Relaxed structures from a DFT study of interstitial O near the interface of SiO2 on Si(001) under 1.5% biaxial compression

They can include metastable forms and reference structures, such as a clean host or a free molecule. Learned potentials proposed many of the starting structures, and made any amorphous part.

A periodic cell (H6O70Si133, charge +1, net moment 1 μB), relaxed in r2SCAN:
209
Lattice="10.7253 0 0 0 10.7253 0 0.5164 0.1638 30.357" pbc="T T T"
O 2.809 8.036 0.126
O 8.228 2.629 0.219
Si 4.382 4.006 0.584
Si 1.657 6.952 0.567
Si 3.928 9.152 0.579
Si 1.291 1.262 0.684
Si 7.176 1.482 0.746
Si 7.358 7.212 0.742
Si 9.021 8.919 0.733
Si 9.343 3.697 0.784
Si 2.809 5.282 1.835
Si 2.844 0.025 1.931
Si 5.527 8.051 1.941
Si 5.624 2.684 2.043
Si 8.24 5.4 1.961
Si 0.128 8.053 1.963
Si 8.215 10.639 2.115
Si 0.08 2.561 2.18
Si 4.196 1.338 3.34
Si 1.507 4 3.341
Si 4.192 6.617 3.255
Si 1.506 9.397 3.311
Si 6.928 4.045 3.384
Si 9.611 6.654 3.38
Si 6.767 9.381 3.427
Si 9.527 1.213 3.525
Si 2.848 2.67 4.74
Si 5.516 5.327 4.723
Si 2.858 8 4.655
Si 8.197 8.001 4.714
Si 8.2 2.654 4.797
Si 0.198 5.323 4.775
Si 0.229 10.648 4.81
Si 5.478 10.736 4.797
Si 1.515 1.322 6.146
Si 4.192 4.005 6.127
Si 9.572 3.972 6.14
Si 6.87 6.646 6.088
Si 1.55 6.686 6.102
Si 4.144 9.346 6.108
Si 9.581 9.307 6.095
Si 6.841 1.332 6.16
Si 5.51 7.976 7.441
Si 8.272 10.694 7.431
Si 5.516 2.678 7.545
Si 8.211 5.31 7.494
Si 2.862 5.356 7.527
Si 0.187 7.987 7.499
Si 2.826 10.687 7.528
Si 0.158 2.638 7.552
Si 7.071 9.159 8.688
Si 9.499 1.316 8.921
Si 4.106 1.383 8.881
Si 1.515 3.994 8.892
Si 6.853 4.026 8.908
Si 9.638 6.572 8.85
Si 4.178 6.721 8.917
Si 1.457 9.373 8.895
O 6.373 10.015 9.868
Si 8.299 7.887 10.18
Si 2.82 2.695 10.314
Si 8.149 2.677 10.325
Si 0.192 5.286 10.289
Si 5.516 5.368 10.294
Si 2.808 8.074 10.302
Si 10.85 10.707 10.296
Si 5.26 0.264 10.531
Si 6.858 6.737 11.632
Si 9.435 9.361 11.588
Si 1.456 1.351 11.663
Si 9.515 4.029 11.682
Si 4.163 4.059 11.688
Si 1.472 6.688 11.651
Si 6.716 1.528 11.811
Si 4.005 9.487 11.761
Si 5.496 8.139 12.949
Si 8.037 10.695 12.944
Si 10.865 2.682 13.045
Si 10.755 7.989 12.961
Si 2.848 5.401 13.065
Si 8.169 5.392 13.065
Si 2.708 0.072 13.18
Si 5.435 2.842 13.245
Si 9.405 1.296 14.242
Si 1.333 9.301 14.321
Si 1.528 4.015 14.416
Si 4.229 6.819 14.368
Si 6.763 9.405 14.439
Si 9.491 6.715 14.483
Si 4.095 1.417 14.575
Si 6.849 4.175 14.567
Si 10.676 10.61 15.606
Si 8.213 2.655 15.726
Si 2.764 8.087 15.678
Si 10.907 5.346 15.769
Si 8.136 8.1 15.836
Si 5.681 5.743 15.882
Si 5.454 10.754 15.868
Si 2.992 2.951 15.977
O 1.046 0.918 16.257
Si 9.924 3.628 16.975
Si 7.094 1.162 17.139
Si 4.15 4.597 17.091
Si 1.745 6.517 17.064
Si 3.888 9.519 17.108
Si 9.243 9.644 17.153
Si 0.785 2 17.441
O 2.3 2.593 17.478
Si 6.813 7.078 17.495
O 2.943 5.566 17.632
O 8.161 10.762 17.667
H 2.961 10.458 17.795
H 9.521 4 18.338
O 6.572 1.972 18.448
O 4.905 4.015 18.402
O 1.078 7.21 18.369
O 9.787 8.9 18.504
Si 5.256 8.444 18.628
O 10.961 1.183 18.723
Si 6.182 3.377 19.141
O 7.449 4.391 19.145
O 9.458 6.321 19.155
Si 10.472 7.589 19.182
Si 7.879 5.95 19.36
O 5.848 9.723 19.488
O 4.655 7.404 19.755
Si 10.7 1.233 20.318
O 5.737 3.103 20.65
O 9.122 1.172 20.714
O 10.916 7.985 20.68
O 0.598 2.616 20.831
O 7.624 6.272 20.942
O 0.682 10.634 20.933
O 4.496 0.806 21.016
Si 5.503 10.273 20.982
O 3.159 3.012 21.28
Si 4.453 7.533 21.367
Si 4.597 2.347 21.503
Si 10.776 9.302 21.607
O 1.421 4.924 21.734
O 2.933 7.145 21.729
O 6.87 10.767 21.659
Si 1.661 3.311 21.816
O 4.799 9.059 21.791
O 9.185 9.533 21.834
Si 8.439 0.243 21.866
O 5.412 6.539 22.195
Si 6.924 6.016 22.388
Si 2.237 5.995 22.622
O 6.939 4.459 22.849
O 5.104 2.495 23.037
O 0.8 9.087 23.008
O 8.662 0.912 23.314
O 1.384 2.695 23.282
O 3.385 5.151 23.39
O 7.616 6.87 23.577
Si 6.139 3.45 23.844
O 1.322 6.644 23.775
H 1.868 3.036 24.041
Si 0.665 8.044 24.227
O 9.855 7.755 24.546
O 7.128 2.512 24.703
Si 7.983 1.143 24.753
O 5.318 4.35 24.913
Si 3.854 5.018 24.92
Si 8.457 7.101 24.935
O 7.046 10.595 25.154
O 1.367 8.663 25.519
O 2.743 4.029 25.576
O 3.911 6.451 25.648
O 8.654 5.685 25.719
O 9.177 1.318 25.826
O 7.763 8.149 25.955
O 5.271 8.722 26.019
Si 6.748 9.38 26.184
H 2.845 10.559 26.292
O 0.74 2.575 26.451
Si 4.403 7.545 26.732
Si 2.107 9.381 26.753
Si 9.972 2.157 26.94
Si 2.022 3.445 26.892
Si 8.842 5.117 27.22
O 9.18 3.534 27.256
O 3.122 8.274 27.392
O 3.066 2.484 27.662
O 5.186 4.083 27.706
O 6.889 9.979 27.691
O 1.648 4.686 27.852
O 10.051 5.944 27.947
O 5.261 6.755 27.865
O 1.022 9.834 27.862
O 5.369 1.392 28.01
O 7.485 5.339 28.058
O 10.12 1.19 28.238
Si 4.521 2.728 28.306
Si 5.917 5.374 28.383
Si 6.117 0.17 28.767
Si 0.591 5.426 28.816
Si 10.81 10.61 28.906
O 9.727 9.564 29.52
O 1.374 6.613 29.585
O 5.051 9.978 29.574
H 7.598 7.145 29.666
O 7.156 0.831 29.805
O 4.399 2.992 29.906
O 10.765 4.351 29.886
O 5.708 5.255 30.001
H 2.301 2.388 30.057
O 0.919 0.324 30.222

A periodic cell (H6O70Si133, charge -2), relaxed in r2SCAN:
209
Lattice="10.7253 0 0 0 10.7253 0 0.5164 0.1638 30.357" pbc="T T T"
O 2.778 8.062 0.119
O 8.184 2.667 0.211
Si 4.362 4.027 0.623
Si 1.631 6.982 0.605
Si 3.89 9.179 0.612
Si 1.277 1.295 0.709
Si 7.144 1.52 0.785
Si 9.298 3.726 0.811
Si 7.336 7.26 0.762
Si 9.005 8.957 0.767
Si 2.779 5.303 1.842
Si 2.801 0.049 1.961
Si 8.211 5.443 1.974
Si 0.103 8.086 1.985
Si 5.498 8.087 1.955
Si 5.601 2.724 2.08
Si 8.187 10.676 2.129
Si 10.755 2.571 2.182
Si 1.469 4.01 3.34
Si 4.163 6.65 3.273
Si 4.161 1.364 3.359
Si 6.898 4.109 3.423
Si 9.574 6.696 3.407
Si 1.449 9.435 3.364
Si 6.74 9.415 3.446
Si 9.487 1.246 3.563
Si 2.812 2.693 4.745
Si 2.817 8.022 4.655
Si 8.169 8.052 4.747
Si 5.452 0.047 4.802
Si 8.164 2.7 4.804
Si 0.174 5.351 4.763
Si 5.483 5.391 4.765
Si 0.15 10.673 4.867
Si 4.154 4.033 6.141
Si 9.542 4.022 6.14
Si 1.509 6.711 6.104
Si 4.113 9.369 6.098
Si 1.483 1.352 6.167
Si 6.812 1.372 6.164
Si 6.832 6.724 6.155
Si 9.493 9.35 6.196
Si 0.147 2.71 7.535
Si 5.484 2.707 7.537
Si 8.174 5.338 7.506
Si 2.826 5.38 7.521
Si 0.158 8.001 7.518
Si 5.448 8.059 7.508
Si 2.83 10.722 7.513
Si 8.154 10.751 7.544
Si 4.129 1.375 8.892
Si 9.495 1.417 8.9
Si 1.512 4.017 8.906
Si 6.822 4.043 8.921
Si 9.541 6.626 8.875
Si 4.166 6.698 8.929
Si 1.517 9.367 8.876
Si 6.741 9.423 8.881
O 9.485 9.409 9.218
Si 8.416 8.293 10.073
Si 10.59 10.465 10.115
Si 2.792 2.656 10.314
Si 8.163 2.715 10.31
Si 10.867 5.315 10.266
Si 5.541 5.404 10.32
Si 2.822 8.057 10.29
Si 5.44 10.772 10.268
Si 1.37 1.215 11.515
Si 6.98 6.825 11.529
Si 4.179 4.024 11.645
Si 1.469 6.671 11.639
Si 6.782 1.364 11.674
Si 9.537 4.024 11.694
Si 4.131 9.443 11.668
Si 9.463 9.345 11.873
Si 5.547 8.079 12.916
Si 10.913 2.622 12.969
Si 2.865 5.366 13.029
Si 8.176 5.411 13.012
Si 2.763 10.787 13.032
Si 5.476 2.728 13.118
Si 10.813 7.917 13.058
Si 8.047 10.704 13.068
Si 9.452 1.329 14.274
Si 4.237 6.805 14.336
Si 1.433 9.299 14.284
Si 1.53 3.974 14.37
Si 4.118 1.368 14.508
Si 6.878 4.112 14.467
Si 9.5 6.647 14.513
Si 6.732 9.368 14.465
Si 10.728 10.581 15.557
Si 8.229 2.666 15.74
Si 2.796 8.069 15.685
Si 10.933 5.292 15.769
Si 5.696 5.679 15.797
Si 8.139 8.061 15.829
Si 3.009 2.915 15.905
Si 5.448 10.738 15.883
O 1.091 0.836 16.307
Si 9.954 3.596 16.999
Si 4.176 4.549 17.017
Si 1.778 6.472 17.04
Si 7.13 1.133 17.122
Si 3.896 9.498 17.133
Si 9.277 9.605 17.095
Si 0.825 1.973 17.423
O 2.337 2.572 17.44
Si 6.8 7.021 17.454
O 2.992 5.529 17.607
O 8.218 10.74 17.647
H 2.967 10.386 17.886
O 4.945 3.953 18.33
H 9.62 3.963 18.387
O 1.111 7.12 18.386
O 6.629 1.914 18.479
O 9.851 8.88 18.464
Si 5.274 8.397 18.608
O 11.031 1.199 18.757
Si 6.208 3.339 19.099
Si 10.495 7.556 19.143
O 7.473 4.357 19.154
O 9.452 6.311 19.161
Si 7.87 5.933 19.321
O 5.901 9.658 19.502
O 4.668 7.379 19.775
Si 10.711 1.221 20.324
O 5.724 3.111 20.617
O 9.126 1.148 20.709
O 10.925 7.96 20.657
O 0.572 2.59 20.917
O 7.605 6.26 20.919
O 4.516 0.792 20.974
Si 5.518 10.251 20.957
O 0.678 10.616 20.951
O 3.151 2.974 21.284
Si 4.461 7.534 21.372
Si 4.607 2.332 21.465
Si 10.765 9.269 21.579
O 1.437 4.908 21.747
O 6.866 10.76 21.671
Si 1.67 3.294 21.847
O 2.941 7.144 21.754
O 4.789 9.066 21.794
O 9.171 9.499 21.809
Si 8.44 0.217 21.852
O 5.42 6.562 22.234
Si 6.934 6.023 22.372
Si 2.242 5.989 22.631
O 6.934 4.467 22.845
O 5.115 2.481 23.004
O 0.771 9.056 22.993
O 8.676 0.867 23.31
O 1.426 2.711 23.335
O 3.388 5.146 23.405
O 7.657 6.869 23.557
Si 6.138 3.44 23.82
O 1.307 6.626 23.778
H 1.898 3.089 24.085
Si 0.665 8.036 24.228
O 9.866 7.76 24.605
Si 7.997 1.137 24.743
O 7.142 2.504 24.663
O 5.31 4.314 24.906
Si 3.865 5.02 24.934
Si 8.451 7.106 24.944
O 7.051 10.607 25.175
O 1.416 8.679 25.478
O 2.736 4.066 25.605
O 3.952 6.463 25.635
O 8.627 5.69 25.724
O 9.2 1.341 25.798
O 7.736 8.157 25.946
O 5.256 8.75 26.042
Si 6.737 9.398 26.215
H 2.857 10.557 26.339
O 0.739 2.611 26.466
Si 4.405 7.552 26.747
Si 2.098 9.377 26.761
Si 9.97 2.172 26.941
Si 2.02 3.475 26.928
O 9.157 3.539 27.239
Si 8.834 5.126 27.232
O 3.1 8.252 27.39
O 3.07 2.505 27.668
O 5.186 4.1 27.707
O 6.875 9.997 27.716
O 0.963 9.815 27.814
O 1.646 4.71 27.887
O 10.058 5.952 27.922
O 5.268 6.765 27.866
O 5.36 1.403 28.003
O 7.481 5.349 28.067
O 10.106 1.19 28.216
Si 4.526 2.745 28.326
Si 5.914 5.383 28.412
Si 6.094 0.19 28.803
Si 0.573 5.449 28.85
Si 10.807 10.617 28.904
O 9.725 9.599 29.537
O 1.341 6.644 29.604
O 5.012 10.002 29.582
H 7.577 7.203 29.68
O 7.124 0.869 29.825
O 4.412 3.01 29.912
O 10.711 4.369 29.882
O 5.696 5.268 30.013
O 0.99 0.359 30.141
H 2.299 2.457 30.119

A periodic cell (H6O70Si133, charge -2), relaxed in r2SCAN:
209
Lattice="10.7253 0 0 0 10.7253 0 0.5164 0.1638 30.357" pbc="T T T"
O 2.771 8.073 0.09
O 8.188 2.675 0.187
Si 4.345 4.036 0.611
Si 1.627 6.995 0.589
Si 3.882 9.182 0.602
Si 1.276 1.317 0.707
Si 8.983 8.963 0.745
Si 7.145 1.536 0.768
Si 9.297 3.731 0.805
Si 7.323 7.271 0.754
Si 2.772 5.314 1.829
Si 2.806 0.059 1.941
Si 5.479 8.088 1.944
Si 8.217 5.456 1.953
Si 0.076 8.088 1.956
Si 5.598 2.738 2.056
Si 8.179 10.685 2.11
Si 10.755 2.584 2.184
Si 4.162 1.384 3.333
Si 1.467 4.03 3.34
Si 4.144 6.659 3.259
Si 1.419 9.445 3.312
Si 6.896 4.129 3.388
Si 9.571 6.702 3.396
Si 6.733 9.418 3.428
Si 9.475 1.255 3.549
Si 2.756 8.027 4.597
Si 2.816 2.706 4.726
Si 5.48 5.407 4.746
Si 8.156 8.049 4.721
Si 5.431 0.055 4.783
Si 8.165 2.741 4.766
Si 0.152 5.359 4.781
Si 0.14 10.679 4.849
Si 3.997 9.409 6.014
Si 1.458 1.38 6.138
Si 6.786 1.438 6.113
Si 4.145 4.06 6.118
Si 1.488 6.741 6.117
Si 6.809 6.759 6.143
Si 9.509 4.043 6.167
Si 9.468 9.358 6.171
Si 8.155 0.093 7.435
Si 5.337 8.102 7.355
Si 5.471 2.732 7.517
Si 10.845 2.684 7.534
Si 2.834 5.399 7.505
Si 8.168 5.391 7.521
Si 10.845 8.02 7.516
Si 2.775 10.742 7.491
Si 6.568 9.608 8.625
Si 9.495 1.337 8.913
Si 4.101 1.393 8.852
Si 1.523 3.998 8.875
Si 6.844 4.039 8.909
Si 9.635 6.587 8.909
Si 4.178 6.746 8.89
Si 1.454 9.383 8.882
O 7.325 8.437 9.447
Si 5.417 0.106 10.238
Si 2.826 2.695 10.293
Si 8.167 2.69 10.306
Si 0.212 5.271 10.289
Si 5.532 5.395 10.292
Si 2.806 8.06 10.273
Si 10.845 10.704 10.283
Si 8.385 7.76 10.463
Si 1.497 1.317 11.641
Si 1.508 6.662 11.648
Si 4.155 9.431 11.625
Si 6.772 1.37 11.666
Si 4.193 4.037 11.663
Si 9.549 3.999 11.683
Si 9.533 9.347 11.681
Si 6.894 6.591 11.79
Si 10.902 2.639 13.02
Si 10.831 7.935 13.004
Si 5.528 8.082 12.955
Si 8.084 10.66 12.959
Si 5.49 2.719 13.127
Si 8.225 5.264 13.148
Si 2.886 5.368 13.054
Si 2.829 10.73 13.069
Si 9.442 1.276 14.25
Si 1.436 9.276 14.299
Si 1.545 3.987 14.399
Si 4.241 6.795 14.383
Si 6.783 9.37 14.443
Si 4.14 1.369 14.528
Si 9.521 6.673 14.51
Si 6.859 4.038 14.568
Si 10.725 10.562 15.564
Si 2.792 8.054 15.712
Si 8.246 2.595 15.758
Si 10.947 5.317 15.779
Si 5.712 5.677 15.835
Si 8.148 8.053 15.832
Si 3.022 2.91 15.923
Si 5.494 10.735 15.867
O 1.07 0.851 16.289
Si 9.957 3.6 16.977
Si 4.181 4.546 17.042
Si 1.79 6.463 17.081
Si 3.922 9.506 17.107
Si 9.282 9.588 17.111
Si 7.151 1.1 17.157
Si 0.823 1.977 17.421
O 2.344 2.553 17.446
Si 6.812 7.025 17.468
O 2.995 5.511 17.651
O 8.218 10.698 17.703
H 3.014 10.422 17.852
O 4.95 3.933 18.346
H 9.582 3.953 18.358
O 1.131 7.098 18.434
O 6.642 1.9 18.497
O 9.87 8.852 18.464
Si 5.278 8.408 18.608
O 11.018 1.194 18.745
Si 6.216 3.326 19.115
O 7.473 4.353 19.166
O 9.464 6.292 19.177
Si 10.505 7.539 19.169
Si 7.879 5.926 19.335
O 5.888 9.673 19.504
O 4.653 7.392 19.764
Si 10.709 1.222 20.317
O 5.734 3.094 20.631
O 9.126 1.155 20.708
O 10.913 7.958 20.683
O 0.581 2.592 20.895
O 7.609 6.262 20.928
O 0.677 10.617 20.942
O 4.505 0.788 20.996
Si 5.514 10.253 20.967
O 3.155 2.985 21.279
Si 4.452 7.532 21.364
Si 4.604 2.331 21.478
Si 10.766 9.279 21.593
O 1.43 4.912 21.738
O 2.93 7.15 21.743
O 6.866 10.765 21.67
Si 1.669 3.299 21.836
O 4.797 9.057 21.799
O 9.174 9.515 21.826
Si 8.439 0.231 21.856
O 5.404 6.541 22.208
Si 6.92 6.018 22.373
Si 2.234 5.994 22.623
O 6.932 4.461 22.843
O 5.105 2.485 23.017
O 0.782 9.076 23.003
O 8.668 0.897 23.308
O 1.419 2.71 23.32
O 3.379 5.151 23.395
O 7.612 6.872 23.568
Si 6.132 3.446 23.828
O 1.302 6.635 23.769
H 1.884 3.085 24.075
Si 0.651 8.039 24.225
O 9.842 7.757 24.551
Si 7.99 1.146 24.746
O 7.131 2.512 24.678
O 5.306 4.335 24.902
Si 3.854 5.029 24.926
Si 8.437 7.11 24.938
O 7.048 10.608 25.16
O 1.367 8.66 25.505
O 2.73 4.067 25.591
O 3.933 6.475 25.624
O 8.628 5.698 25.719
O 9.191 1.339 25.803
O 7.746 8.168 25.948
O 5.26 8.748 26.023
Si 6.737 9.404 26.207
H 2.841 10.552 26.281
O 0.732 2.615 26.444
Si 4.401 7.56 26.733
Si 2.09 9.385 26.753
Si 9.968 2.178 26.937
Si 2.011 3.477 26.914
O 9.155 3.545 27.229
Si 8.829 5.131 27.227
O 3.104 8.271 27.377
O 3.059 2.506 27.654
O 5.173 4.102 27.695
O 6.87 10.008 27.703
O 5.262 6.767 27.849
O 0.989 9.849 27.827
O 1.634 4.713 27.868
O 10.048 5.956 27.924
O 5.348 1.407 27.996
O 7.47 5.348 28.053
O 10.115 1.208 28.218
Si 4.513 2.748 28.318
Si 5.903 5.384 28.399
Si 6.09 0.197 28.796
Si 0.57 5.452 28.844
Si 10.809 10.635 28.911
O 9.721 9.607 29.516
O 1.348 6.647 29.584
O 5.017 10.003 29.575
H 7.55 7.191 29.678
O 7.124 0.883 29.809
O 4.393 3.018 29.902
O 10.722 4.371 29.881
O 5.684 5.271 29.999
H 2.273 2.469 30.094
O 0.968 0.37 30.168

A periodic cell (H6O70Si133), relaxed in r2SCAN:
209
Lattice="10.7253 0 0 0 10.7253 0 0.5164 0.1638 30.357" pbc="T T T"
O 2.803 8.041 0.129
O 8.212 2.642 0.222
Si 4.382 4.003 0.595
Si 1.655 6.957 0.589
Si 3.914 9.16 0.603
Si 1.297 1.268 0.698
Si 7.368 7.216 0.745
Si 9.028 8.915 0.741
Si 7.164 1.495 0.768
Si 9.329 3.701 0.805
Si 2.809 5.28 1.823
Si 5.535 8.061 1.929
Si 2.824 0.025 1.96
Si 8.235 5.408 1.976
Si 0.127 8.056 1.975
Si 5.619 2.701 2.065
Si 8.201 10.629 2.099
Si 0.064 2.55 2.179
Si 4.211 6.62 3.235
Si 1.506 3.991 3.324
Si 4.192 1.341 3.356
Si 6.916 4.073 3.418
Si 9.602 6.665 3.399
Si 1.472 9.407 3.356
Si 6.761 9.386 3.44
Si 9.514 1.186 3.516
Si 2.891 8.01 4.607
Si 2.84 2.672 4.733
Si 0.205 5.315 4.749
Si 8.186 8.015 4.733
Si 8.186 2.62 4.753
Si 5.513 5.377 4.756
Si 5.474 10.74 4.812
Si 0.164 10.643 4.86
Si 1.614 6.675 6.026
Si 1.508 1.319 6.142
Si 9.585 3.908 6.068
Si 4.188 4.011 6.121
Si 4.142 9.336 6.12
Si 6.845 1.338 6.177
Si 6.871 6.697 6.155
Si 9.51 9.304 6.187
Si 8.223 5.222 7.393
Si 0.276 7.968 7.395
Si 0.16 2.636 7.529
Si 5.507 2.695 7.532
Si 2.863 5.357 7.503
Si 5.509 8.052 7.537
Si 2.81 10.69 7.516
Si 8.174 10.699 7.556
Si 9.741 6.468 8.624
Si 9.506 1.336 8.924
Si 4.085 1.403 8.864
Si 1.498 4.013 8.87
Si 6.865 4.035 8.901
Si 4.163 6.716 8.916
Si 1.446 9.357 8.889
Si 6.669 9.542 8.945
O 8.71 7.537 9.265
Si 5.36 0.15 10.303
Si 2.803 2.715 10.285
Si 8.162 2.689 10.306
Si 10.894 5.31 10.263
Si 5.524 5.39 10.284
Si 2.799 8.064 10.285
Si 10.832 10.703 10.287
Si 7.906 8.292 10.443
Si 1.459 1.351 11.64
Si 1.46 6.69 11.639
Si 6.746 1.419 11.697
Si 9.511 4.046 11.669
Si 4.17 4.057 11.665
Si 6.776 6.739 11.743
Si 9.444 9.446 11.713
Si 4.088 9.47 11.665
Si 10.861 2.691 13.018
Si 2.844 5.4 13.044
Si 10.756 7.977 12.971
Si 5.43 8.137 13.018
Si 8.047 10.753 13.032
Si 5.455 2.769 13.149
Si 8.181 5.396 13.068
Si 2.768 10.787 13.094
Si 9.412 1.363 14.293
Si 1.366 9.316 14.279
Si 1.527 4.01 14.393
Si 4.165 6.821 14.411
Si 4.114 1.401 14.54
Si 6.843 4.136 14.515
Si 9.493 6.71 14.499
Si 6.752 9.405 14.461
Si 10.694 10.618 15.57
Si 2.724 8.106 15.713
Si 8.203 2.693 15.77
Si 10.919 5.338 15.763
Si 5.673 5.717 15.836
Si 8.126 8.088 15.843
Si 2.992 2.938 15.936
Si 5.452 10.759 15.885
O 1.066 0.89 16.276
Si 9.939 3.639 16.998
Si 4.158 4.572 17.053
Si 1.746 6.5 17.075
Si 3.881 9.527 17.126
Si 9.264 9.631 17.121
Si 7.108 1.155 17.152
Si 0.797 1.996 17.432
O 2.312 2.593 17.453
Si 6.79 7.05 17.477
O 2.966 5.555 17.612
O 8.194 10.758 17.654
H 2.975 10.463 17.846
O 4.919 3.972 18.357
H 9.601 4.026 18.376
O 1.085 7.135 18.414
O 6.594 1.935 18.489
O 9.837 8.895 18.47
Si 5.25 8.426 18.622
O 10.979 1.198 18.731
Si 6.185 3.358 19.13
O 7.453 4.374 19.139
O 9.43 6.333 19.161
Si 10.472 7.577 19.179
Si 7.856 5.942 19.349
O 5.866 9.698 19.487
O 4.654 7.395 19.766
Si 10.698 1.236 20.319
O 5.716 3.127 20.642
O 9.118 1.172 20.715
O 10.902 7.983 20.681
O 0.584 2.615 20.856
O 7.594 6.258 20.934
O 0.675 10.634 20.934
O 4.503 0.81 20.983
Si 5.505 10.272 20.965
O 3.146 2.997 21.291
Si 4.449 7.54 21.375
Si 4.593 2.345 21.492
Si 10.766 9.301 21.603
O 1.422 4.926 21.733
O 2.928 7.153 21.74
O 6.863 10.771 21.656
Si 1.653 3.313 21.83
O 4.787 9.072 21.785
O 9.175 9.533 21.831
Si 8.432 0.245 21.866
O 5.407 6.56 22.221
Si 6.916 6.018 22.392
Si 2.229 6 22.626
O 6.922 4.461 22.855
O 5.105 2.482 23.026
O 0.79 9.09 23.004
O 8.651 0.906 23.317
O 1.375 2.712 23.302
O 3.373 5.154 23.398
O 7.632 6.867 23.572
Si 6.128 3.443 23.843
O 1.3 6.645 23.77
H 1.846 3.065 24.064
Si 0.66 8.052 24.228
O 9.851 7.779 24.565
O 7.121 2.509 24.701
Si 7.98 1.143 24.761
O 5.298 4.333 24.912
Si 3.844 5.021 24.929
Si 8.456 7.106 24.942
O 7.046 10.597 25.173
O 1.39 8.669 25.503
O 2.724 4.047 25.589
O 3.919 6.458 25.646
O 8.662 5.691 25.72
O 9.181 1.328 25.822
O 7.747 8.147 25.959
O 5.262 8.73 26.033
Si 6.74 9.383 26.207
H 2.866 10.554 26.303
O 0.738 2.584 26.463
Si 4.399 7.545 26.744
Si 2.11 9.383 26.754
Si 9.969 2.161 26.949
Si 2.017 3.454 26.912
Si 8.844 5.122 27.226
O 9.172 3.537 27.253
O 3.11 8.265 27.397
O 3.07 2.492 27.663
O 5.188 4.086 27.702
O 6.878 9.976 27.714
O 1.003 9.841 27.832
O 1.645 4.69 27.875
O 10.055 5.946 27.948
O 5.258 6.754 27.87
O 5.366 1.39 27.994
O 7.481 5.348 28.049
O 10.111 1.19 28.239
Si 4.528 2.729 28.309
Si 5.917 5.373 28.392
Si 6.103 0.179 28.786
Si 0.585 5.433 28.84
Si 10.814 10.613 28.907
O 9.741 9.566 29.523
O 1.363 6.624 29.6
O 5.025 10.002 29.59
H 7.608 7.143 29.669
O 7.134 0.858 29.814
O 4.421 2.985 29.905
O 10.747 4.357 29.898
O 5.715 5.249 30.004
H 2.319 2.408 30.089
O 0.958 0.332 30.191
